Relaxed structures from a DFT study of one added water molecule (whole or as two hydroxyls) in amorphous In-Ga-Zn oxide (In:Ga:Zn = 2:3:1)

They can include metastable forms and reference structures, such as a clean host or a free molecule. Learned potentials proposed many of the starting structures, and made any amorphous part.

A periodic cell (Ga36H2In24O103Zn12), relaxed in r2SCAN:
177
Lattice="12.9499 0 0 0 12.9499 0 0 0 12.9499" pbc="T T T"
O 0.314 6.917 0.129
In 11.633 3.234 0.178
O 11.947 9.709 0.226
Ga 0.417 12.898 0.303
Zn 10.072 10.418 0.413
O 0.297 1.904 0.514
O 6.439 8.791 0.505
Zn 9.486 5.566 0.65
O 5.054 0.731 0.697
O 6.822 11.367 0.975
In 6.515 5.148 1.195
O 1.581 11.593 1.154
O 10.114 2.047 1.437
O 3.078 5.516 1.39
O 2.652 2.468 1.527
Ga 8.35 2.506 1.543
In 3.083 0.192 1.58
O 5.455 3.362 1.643
O 9.591 12.073 1.629
In 12.301 8.337 1.659
O 12.198 12.612 1.745
O 12.434 4.298 1.83
O 10.339 6.762 1.823
In 1.077 5.713 1.884
O 1.885 8.421 1.871
Ga 7.845 12.441 2.001
In 3.905 7.666 2.089
Ga 6.682 9.753 2.087
O 8.259 4.268 2.17
O 10.144 9.514 2.215
Ga 10.843 0.689 2.48
O 7.451 1.182 2.468
O 5.633 6.467 2.516
Zn 5.557 1.448 2.616
In 0.767 2.433 2.643
O 4.971 9.526 2.748
In 3.684 3.935 2.752
Ga 9.494 7.975 2.979
O 7.696 8.369 3.031
O 12.898 6.892 3.116
In 0.59 11.646 3.124
O 4.364 12.539 3.138
O 1.695 0.562 3.246
Zn 11.386 5.661 3.199
O 12.873 9.6 3.335
Ga 9.694 10.98 3.322
O 7.722 11.113 3.385
O 11.993 1.816 3.546
O 1.621 4.156 3.604
Ga 1.671 8.767 3.797
Ga 4.178 10.815 3.799
Ga 6.662 7.074 3.907
O 4.436 2.183 4.002
O 10.277 12.656 4.007
Ga 8.457 4.204 4.068
O 3.141 7.649 4.069
O 2.355 10.589 4.15
O 9.237 2.431 4.393
O 10.552 7.445 4.443
Zn 3.221 0.75 4.513
O 10.266 4.809 4.533
O 8.039 6.005 4.516
O 4.371 4.825 4.551
O 10.145 10.056 4.834
O 6.973 3.381 4.963
In 11.17 2.932 5.054
In 11.901 8.931 5.163
Zn 7.009 11.548 5.181
O 12.749 11.736 5.225
Ga 5.143 3.338 5.323
O 5.802 7.683 5.392
O 5.125 10.956 5.372
Ga 1.464 4.287 5.492
Ga 7.981 1.932 5.634
Ga 11.144 12.61 5.63
Ga 9.561 6.416 5.661
In 3.913 6.558 5.707
O 0.975 8.781 5.672
O 7.041 0.408 5.791
O 2.559 2.936 6.047
O 12.617 4.114 6.002
O 1.875 5.968 6.089
O 2.665 0.05 6.186
In 1.516 11.216 6.285
O 11.361 1.334 6.462
O 8.776 8.035 6.469
Ga 9.535 9.899 6.567
O 7.711 10.319 6.583
Ga 6.941 8.397 6.671
O 5.273 2.462 6.997
O 5.236 5.27 7.04
Ga 1.19 7.493 7.028
O 10.151 11.772 6.964
Ga 4.561 10.689 7.084
Ga 2.372 1.576 7.216
O 12.276 6.9 7.211
O 11.309 9.399 7.221
O 8.689 2.453 7.304
H 6.027 5.812 7.305
Zn 5.984 0.661 7.409
H 12.877 1.411 7.371
O 9.821 5.738 7.351
O 2.884 10.184 7.412
Ga 12.189 5.085 7.56
O 3.289 7.285 7.732
O 5.686 9.336 7.774
O 0.637 1.565 8.036
O 6.914 7.04 8.088
Ga 5.061 3.848 8.209
O 5.36 11.956 8.19
In 10.492 1.891 8.328
Ga 8.784 6.897 8.437
Zn 6.997 10.76 8.38
In 11.58 11.266 8.384
O 0.671 11.521 8.358
O 0.798 4.887 8.603
O 11.433 3.757 8.745
O 0.817 8.354 8.674
O 3.099 1.065 8.835
Ga 11.781 8.094 8.767
Ga 7.714 2.607 8.89
O 3.4 3.8 8.921
O 7.182 0.856 9.033
In 2.605 5.76 9.031
In 5.026 7.797 9.034
O 9.711 8.38 9.097
O 6.503 3.886 9.333
O 11.172 0.198 9.361
In 2.103 9.865 9.41
In 1.19 0.175 9.733
O 8.36 10.978 9.67
Zn 0.274 3.452 9.778
O 11.644 9.77 9.927
Zn 4.451 12.71 9.898
O 9.197 2.881 9.951
O 8.651 5.859 10.014
O 4.576 6.015 10.075
Ga 3.26 2.456 10.173
O 11.733 6.681 10.155
O 3.932 9.137 10.163
O 2.718 11.765 10.294
In 10.439 4.852 10.354
Ga 9.623 9.736 10.435
Ga 7.627 12.582 10.369
In 6.681 5.641 10.645
O 1.382 2.135 10.675
O 4.785 1.623 10.789
O 6.469 7.853 10.918
O 1.914 6.187 10.978
O 6.016 12.017 11.063
Ga 10.753 0.027 11.185
O 8.842 0.418 11.436
O 12.445 4.391 11.438
Ga 0.11 6.163 11.356
O 1.272 9.726 11.507
O 12.817 12.325 11.529
Ga 12.418 10.386 11.567
O 10.472 11.198 11.57
Ga 9.124 2.281 11.725
O 10.961 1.766 11.756
O 3.222 3.494 11.927
In 4.929 9.099 11.964
In 3.609 5.634 12.121
O 9.138 9.042 12.087
Zn 2.449 11.272 12.199
O 5.609 4.791 12.267
Ga 7.684 8.019 12.343
O 9.872 4.179 12.353
In 5.348 2.595 12.54
O 2.291 0.482 12.57
Ga 1.965 2.318 12.636
O 7.597 2.582 12.78
Zn 1.781 8.344 12.809
Ga 5.531 12.086 12.823
O 7.833 6.27 12.909
O 3.697 7.668 12.871
O 4.196 10.837 12.894

A periodic cell (Ga36H2In24O103Zn12), relaxed in HSE06:
177
Lattice="12.9499 0 0 0 12.9499 0 0 0 12.9499" pbc="T T T"
O 0.329 6.914 0.126
In 11.635 3.222 0.172
O 11.947 9.681 0.208
Ga 0.413 12.894 0.306
Zn 10.077 10.399 0.407
O 0.302 1.899 0.507
O 6.436 8.809 0.491
Zn 9.462 5.561 0.642
O 5.037 0.726 0.695
O 6.801 11.374 1
In 6.5 5.147 1.202
O 1.579 11.603 1.165
O 10.111 2.042 1.437
O 3.057 5.51 1.399
O 2.646 2.46 1.531
Ga 8.35 2.502 1.538
In 3.068 0.198 1.587
O 5.436 3.37 1.632
O 9.588 12.063 1.629
In 12.337 8.358 1.662
O 12.447 4.282 1.806
O 10.313 6.75 1.826
O 12.206 12.617 1.756
In 1.059 5.699 1.865
O 1.888 8.435 1.881
Ga 7.85 12.435 2.008
In 3.891 7.662 2.102
Ga 6.667 9.752 2.082
O 8.238 4.256 2.169
O 10.158 9.511 2.221
O 7.446 1.177 2.449
Ga 10.852 0.697 2.483
O 5.63 6.478 2.51
Zn 5.551 1.446 2.6
In 0.761 2.434 2.631
O 4.96 9.529 2.749
In 3.672 3.93 2.751
Ga 9.494 7.975 2.97
O 7.694 8.379 3.017
O 12.892 6.89 3.08
In 0.598 11.652 3.129
O 4.339 12.538 3.135
O 1.685 0.571 3.245
Zn 11.368 5.684 3.197
O 12.883 9.611 3.337
Ga 9.699 10.984 3.313
O 7.734 11.12 3.392
O 11.991 1.841 3.538
O 1.617 4.142 3.598
Ga 1.676 8.773 3.811
Ga 4.171 10.818 3.803
Ga 6.664 7.087 3.898
O 4.444 2.192 3.994
O 10.294 12.659 4
Ga 8.468 4.214 4.064
O 3.14 7.649 4.077
O 2.353 10.589 4.167
O 9.241 2.446 4.407
O 10.546 7.459 4.446
Zn 3.211 0.77 4.507
O 10.272 4.811 4.536
O 8.046 6.017 4.486
O 4.351 4.818 4.554
O 10.164 10.081 4.831
O 6.986 3.399 4.97
In 11.175 2.939 5.051
In 11.894 8.948 5.15
Zn 7.01 11.562 5.185
O 12.766 11.75 5.226
Ga 5.157 3.344 5.309
O 5.803 7.675 5.388
O 5.12 10.966 5.371
Ga 1.479 4.281 5.479
Ga 7.989 1.952 5.645
Ga 11.151 12.613 5.627
Ga 9.535 6.442 5.663
In 3.91 6.554 5.707
O 0.948 8.74 5.657
O 7.058 0.425 5.793
O 12.637 4.093 6.003
O 2.556 2.931 6.052
O 1.877 5.959 6.101
O 2.663 0.066 6.185
In 1.519 11.255 6.298
O 8.755 8.073 6.428
O 11.359 1.341 6.455
Ga 9.532 9.899 6.551
O 7.712 10.339 6.591
Ga 6.932 8.408 6.666
O 5.287 2.476 6.983
O 5.247 5.28 7.036
Ga 1.165 7.479 7.025
O 10.18 11.761 6.96
Ga 4.56 10.696 7.082
Ga 2.369 1.581 7.221
O 11.3 9.378 7.215
O 8.7 2.441 7.32
H 6.025 5.828 7.302
O 9.729 5.757 7.343
O 12.274 6.851 7.258
Zn 6.002 0.67 7.409
H 12.88 1.39 7.374
O 2.876 10.208 7.409
Ga 12.271 5.04 7.578
O 3.302 7.263 7.74
O 5.676 9.342 7.768
O 0.637 1.542 8.034
O 6.906 7.068 8.089
Ga 5.085 3.852 8.197
O 5.359 11.965 8.183
In 10.505 1.894 8.323
Zn 6.993 10.766 8.377
In 11.584 11.253 8.381
O 0.661 11.531 8.357
Ga 8.758 6.891 8.462
O 0.848 4.846 8.626
O 11.438 3.764 8.749
O 0.815 8.361 8.659
O 3.101 1.079 8.836
Ga 11.77 8.08 8.77
Ga 7.729 2.611 8.902
O 3.442 3.809 8.937
O 7.178 0.868 9.046
In 2.632 5.753 9.044
In 5.026 7.799 9.029
O 9.71 8.364 9.107
O 11.153 0.193 9.349
O 6.518 3.894 9.326
In 2.109 9.854 9.405
In 1.209 0.169 9.727
O 8.347 10.974 9.681
Zn 0.274 3.446 9.82
O 11.638 9.768 9.92
Zn 4.459 12.715 9.9
O 9.214 2.88 9.953
O 8.637 5.852 10.037
O 4.583 6.031 10.092
Ga 3.267 2.462 10.175
O 11.737 6.668 10.167
O 3.928 9.12 10.162
O 2.719 11.759 10.275
In 10.435 4.858 10.352
Ga 9.617 9.734 10.433
Ga 7.628 12.585 10.371
O 1.398 2.115 10.675
In 6.667 5.636 10.658
O 4.78 1.633 10.806
O 6.461 7.845 10.924
O 1.921 6.169 10.98
O 6.022 12.042 11.076
Ga 10.748 0.021 11.171
O 8.85 0.42 11.423
O 12.445 4.387 11.447
Ga 0.117 6.154 11.362
O 1.275 9.727 11.502
O 12.826 12.315 11.532
Ga 12.419 10.383 11.559
O 10.481 11.193 11.564
Ga 9.134 2.278 11.723
O 10.963 1.751 11.766
O 3.21 3.494 11.933
In 4.917 9.073 11.964
In 3.604 5.623 12.132
O 9.122 9.042 12.078
Zn 2.449 11.28 12.189
O 9.887 4.177 12.348
O 5.602 4.786 12.274
Ga 7.673 8.018 12.343
In 5.352 2.591 12.545
O 2.293 0.471 12.579
Ga 1.973 2.302 12.638
O 7.605 2.575 12.775
Zn 1.787 8.337 12.806
Ga 5.523 12.078 12.829
O 7.809 6.274 12.924
O 3.698 7.651 12.887
O 4.199 10.823 12.861

A periodic cell (Ga36H2In24O103Zn12), relaxed in r2SCAN:
177
Lattice="12.9499 0 0 0 12.9499 0 0 0 12.9499" pbc="T T T"
O 7.861 6.312 0.11
O 11.754 9.629 0.054
In 11.639 3.161 0.186
O 0.244 6.899 0.175
Ga 0.344 12.833 0.36
O 0.297 1.825 0.541
Zn 10.005 10.367 0.482
O 6.303 8.744 0.635
O 5.014 0.73 0.722
Zn 9.523 5.539 0.759
O 6.747 11.342 0.959
O 1.505 11.56 1.232
In 6.514 5.135 1.309
O 10.092 2.02 1.49
O 3.097 5.508 1.463
O 9.497 11.966 1.544
O 2.651 2.441 1.576
Ga 8.324 2.47 1.59
In 12.235 8.337 1.619
In 3.022 0.165 1.664
O 5.482 3.326 1.75
O 12.516 4.241 1.798
O 12.112 12.576 1.814
In 1.078 5.711 1.903
O 10.36 6.795 1.902
O 1.888 8.386 1.897
Ga 7.778 12.438 1.945
In 3.917 7.688 2.134
O 8.278 4.247 2.198
Ga 6.593 9.804 2.152
O 10.185 9.511 2.274
O 7.421 1.151 2.523
Ga 10.874 0.762 2.574
In 0.758 2.484 2.621
O 5.607 6.44 2.626
Zn 5.493 1.306 2.682
In 3.702 3.919 2.794
O 4.919 9.52 2.863
Ga 9.488 8.004 3.048
O 7.694 8.415 3.048
O 12.941 6.92 3.14
O 4.405 12.484 3.061
In 0.552 11.634 3.162
O 1.636 0.578 3.305
O 12.831 9.585 3.277
Ga 9.605 11.02 3.291
Zn 11.412 5.815 3.392
O 7.632 11.165 3.395
O 12.023 1.867 3.584
O 1.646 4.197 3.634
Ga 1.593 8.716 3.792
Ga 4.085 10.857 3.843
Ga 6.688 7.123 3.936
O 10.197 12.678 3.987
O 4.397 2.136 4.066
Ga 8.52 4.219 4.079
O 3.094 7.628 4.114
O 2.272 10.57 4.193
O 9.267 2.451 4.411
O 8.07 6.043 4.516
O 10.575 7.527 4.519
O 10.274 4.857 4.592
Zn 2.872 1.121 4.726
O 4.376 4.747 4.684
O 9.995 10.138 4.839
O 7.052 3.407 5.035
In 11.203 2.99 5.08
In 11.827 9.203 5.159
O 12.575 11.559 5.22
Zn 6.888 11.687 5.191
Ga 5.214 3.239 5.321
O 5.797 7.715 5.404
O 5.023 11.048 5.413
Ga 1.44 4.341 5.503
Ga 8.082 1.938 5.727
In 3.974 6.541 5.663
Ga 9.509 6.559 5.723
O 0.843 8.746 5.662
Ga 11.035 12.579 5.65
O 6.964 0.526 5.885
O 2.274 2.8 6
O 12.587 4.281 6.021
O 1.938 5.99 6.169
O 2.363 0.144 6.275
O 11.246 1.322 6.327
In 1.392 11.277 6.337
H 7.076 4.614 6.398
O 8.692 8.171 6.42
Ga 9.42 9.994 6.584
O 7.582 10.42 6.594
Ga 6.875 8.526 6.677
O 6.388 5.132 6.852
Ga 1.067 7.441 6.937
O 10.101 11.773 7.037
O 5.231 2.693 7.077
Ga 4.415 10.745 7.1
H 6.724 5.966 7.32
O 11.159 9.381 7.279
Ga 1.945 1.629 7.363
O 8.781 2.495 7.38
O 9.748 5.896 7.407
O 2.756 10.186 7.417
Zn 5.843 0.848 7.505
O 12.288 6.949 7.483
Ga 12.238 5.086 7.686
O 4.29 6.135 7.736
O 5.52 9.34 7.751
Ga 5.09 4.266 8.167
O 6.981 7.211 8.161
O 5.204 12.061 8.172
In 10.781 1.892 8.262
Zn 6.767 10.862 8.332
O 0.56 11.608 8.302
O 0.364 1.747 8.368
O 1.94 7.791 8.502
In 11.511 11.163 8.523
Ga 8.762 6.921 8.594
O 0.835 4.829 8.656
O 3.001 1.123 8.822
O 11.32 3.856 8.75
Ga 7.756 2.685 8.936
Ga 11.577 8.014 8.911
O 3.493 3.906 9.026
O 7.12 0.949 9.082
In 2.583 5.833 9.113
In 5.086 7.743 9.1
O 11.196 0.203 9.341
O 9.7 8.423 9.28
O 6.51 3.983 9.366
In 2.042 9.753 9.442
O 8.078 10.973 9.649
In 1.1 0.212 9.731
Zn 0.319 3.324 9.743
O 12.585 9.414 9.659
Zn 4.312 12.719 9.926
O 9.184 2.849 10.087
O 8.654 5.88 10.133
O 3.969 9.138 10.142
Ga 3.304 2.487 10.153
O 4.608 6.099 10.345
O 11.671 6.616 10.257
O 2.586 11.733 10.274
Ga 7.506 12.629 10.371
In 10.388 4.749 10.462
Ga 9.21 9.774 10.459
O 10.693 10.899 10.685
O 4.747 1.571 10.825
O 1.47 2.128 10.807
In 6.696 5.622 10.795
O 6.548 7.906 10.987
O 1.884 6.128 11.109
O 5.918 12.039 11.077
Ga 10.808 12.85 11.109
O 8.896 0.171 11.439
O 12.422 4.284 11.426
Ga 0.078 6.058 11.419
Ga 12.481 10.172 11.427
O 1.365 9.672 11.636
O 12.667 12.2 11.631
O 10.935 1.615 11.845
Ga 9.118 2.072 11.771
O 3.301 3.458 12.037
In 4.888 9.074 11.98
In 3.623 5.575 12.214
O 8.907 9.284 12.195
Zn 2.421 11.284 12.219
O 5.682 4.727 12.39
O 9.88 4.155 12.477
Ga 7.609 8.041 12.519
O 2.274 0.391 12.639
In 5.33 2.559 12.588
Ga 1.999 2.248 12.659
O 7.609 2.395 12.815
Zn 1.807 8.238 12.849
Ga 5.439 12.086 12.837
O 3.712 7.628 12.929
O 4.146 10.8 12.912

A periodic cell (Ga36H2In24O103Zn12), relaxed in HSE06:
177
Lattice="12.9499 0 0 0 12.9499 0 0 0 12.9499" pbc="T T T"
O 11.761 9.606 0.047
In 11.657 3.141 0.156
O 7.864 6.319 0.158
O 0.252 6.896 0.175
Ga 0.336 12.813 0.364
O 0.306 1.787 0.519
Zn 10.006 10.34 0.482
O 6.316 8.762 0.618
O 5.007 0.728 0.714
Zn 9.532 5.552 0.778
O 6.731 11.351 0.981
O 1.502 11.563 1.238
In 6.511 5.13 1.311
O 10.092 2.008 1.485
O 3.082 5.498 1.467
O 9.489 11.95 1.538
O 2.651 2.42 1.573
Ga 8.331 2.468 1.595
In 12.242 8.334 1.622
In 3.008 0.162 1.667
O 5.463 3.339 1.74
O 12.597 4.185 1.715
O 12.119 12.568 1.83
In 1.067 5.689 1.884
O 10.369 6.813 1.927
O 1.899 8.396 1.908
Ga 7.782 12.434 1.954
In 3.905 7.674 2.148
Ga 6.582 9.804 2.146
O 8.261 4.236 2.213
O 10.193 9.516 2.282
O 7.414 1.149 2.508
Ga 10.89 0.769 2.572
In 0.76 2.476 2.593
O 5.615 6.452 2.613
Zn 5.484 1.297 2.666
In 3.689 3.911 2.786
O 4.914 9.515 2.86
O 7.692 8.427 3.046
O 4.389 12.469 3.041
O 0.005 6.909 3.118
Ga 9.484 8.024 3.055
In 0.562 11.621 3.162
O 1.627 0.575 3.302
O 12.833 9.577 3.28
Ga 9.61 11.031 3.284
O 7.64 11.173 3.404
Zn 11.398 5.905 3.48
O 12.022 1.899 3.563
O 1.643 4.176 3.63
Ga 1.596 8.714 3.802
Ga 4.079 10.851 3.839
Ga 6.686 7.134 3.928
O 10.212 12.685 3.979
O 4.399 2.136 4.059
Ga 8.525 4.23 4.086
O 3.098 7.626 4.124
O 2.268 10.564 4.199
O 9.263 2.468 4.43
O 8.072 6.056 4.507
O 10.563 7.548 4.54
O 10.274 4.86 4.601
Zn 2.844 1.149 4.725
O 4.376 4.742 4.67
O 10.014 10.159 4.834
In 11.205 2.998 5.063
O 7.063 3.436 5.073
In 11.833 9.229 5.168
O 12.589 11.559 5.221
Zn 6.881 11.7 5.198
Ga 5.217 3.236 5.308
O 5.794 7.702 5.402
O 5.009 11.054 5.412
Ga 1.434 4.341 5.491
Ga 11.044 12.581 5.64
In 3.973 6.525 5.658
Ga 9.472 6.593 5.739
O 0.826 8.713 5.654
Ga 8.092 1.959 5.753
O 6.974 0.547 5.885
O 2.264 2.808 6.005
O 12.585 4.277 6.02
O 1.936 5.985 6.161
O 2.347 0.167 6.277
O 11.267 1.329 6.302
H 7.025 4.621 6.341
O 8.665 8.206 6.377
In 1.385 11.316 6.359
Ga 9.414 10.007 6.567
O 7.577 10.435 6.602
Ga 6.86 8.536 6.671
O 6.378 5.139 6.854
Ga 1.062 7.428 6.94
O 10.115 11.775 7.024
O 5.219 2.701 7.064
Ga 4.407 10.747 7.099
H 6.727 5.965 7.3
O 11.145 9.387 7.279
Ga 1.939 1.646 7.367
O 8.808 2.475 7.403
O 9.707 5.93 7.412
O 2.74 10.219 7.431
Zn 5.857 0.855 7.504
O 12.293 6.934 7.513
Ga 12.262 5.07 7.695
O 4.28 6.138 7.733
O 5.505 9.339 7.745
In 10.833 1.891 8.234
Ga 5.091 4.262 8.159
O 6.983 7.232 8.159
O 5.201 12.064 8.166
Zn 6.757 10.858 8.336
O 0.527 11.646 8.294
O 0.361 1.749 8.38
O 1.944 7.784 8.498
In 11.501 11.164 8.519
Ga 8.745 6.918 8.63
O 11.307 3.861 8.745
O 0.855 4.812 8.654
O 2.996 1.134 8.821
Ga 7.776 2.688 8.948
Ga 11.576 8.005 8.929
O 3.506 3.911 9.038
O 7.122 0.959 9.09
In 2.589 5.829 9.118
In 5.091 7.728 9.092
O 11.159 0.205 9.325
O 6.518 3.987 9.347
O 9.702 8.414 9.291
In 2.068 9.727 9.454
In 1.131 0.209 9.714
O 12.588 9.412 9.656
O 8.059 10.963 9.665
Zn 0.328 3.322 9.76
Zn 4.323 12.723 9.929
O 9.164 2.885 10.127
O 3.982 9.107 10.146
Ga 3.31 2.492 10.156
O 8.641 5.875 10.157
O 4.603 6.097 10.345
O 11.67 6.609 10.274
O 2.587 11.721 10.252
Ga 7.509 12.633 10.369
In 10.383 4.746 10.472
Ga 9.211 9.776 10.456
O 10.693 10.899 10.666
O 4.747 1.586 10.832
O 1.489 2.109 10.805
In 6.678 5.603 10.787
O 6.541 7.87 11
O 1.886 6.105 11.108
O 5.925 12.068 11.087
Ga 10.808 12.851 11.092
O 8.9 0.171 11.43
O 12.429 4.275 11.407
Ga 0.081 6.047 11.425
Ga 12.486 10.168 11.423
O 1.371 9.667 11.63
O 12.654 12.185 11.638
O 10.927 1.609 11.843
Ga 9.114 2.062 11.777
O 3.299 3.453 12.049
In 4.887 9.039 11.986
In 3.621 5.565 12.214
O 8.907 9.268 12.183
Zn 2.43 11.283 12.206
O 5.685 4.727 12.391
O 9.924 4.18 12.496
Ga 7.611 8.026 12.518
O 2.292 0.367 12.639
In 5.327 2.558 12.595
Ga 2.011 2.219 12.655
O 7.618 2.401 12.824
Ga 5.436 12.08 12.841
O 3.715 7.608 12.942
Zn 1.812 8.237 12.863
O 4.159 10.782 12.874
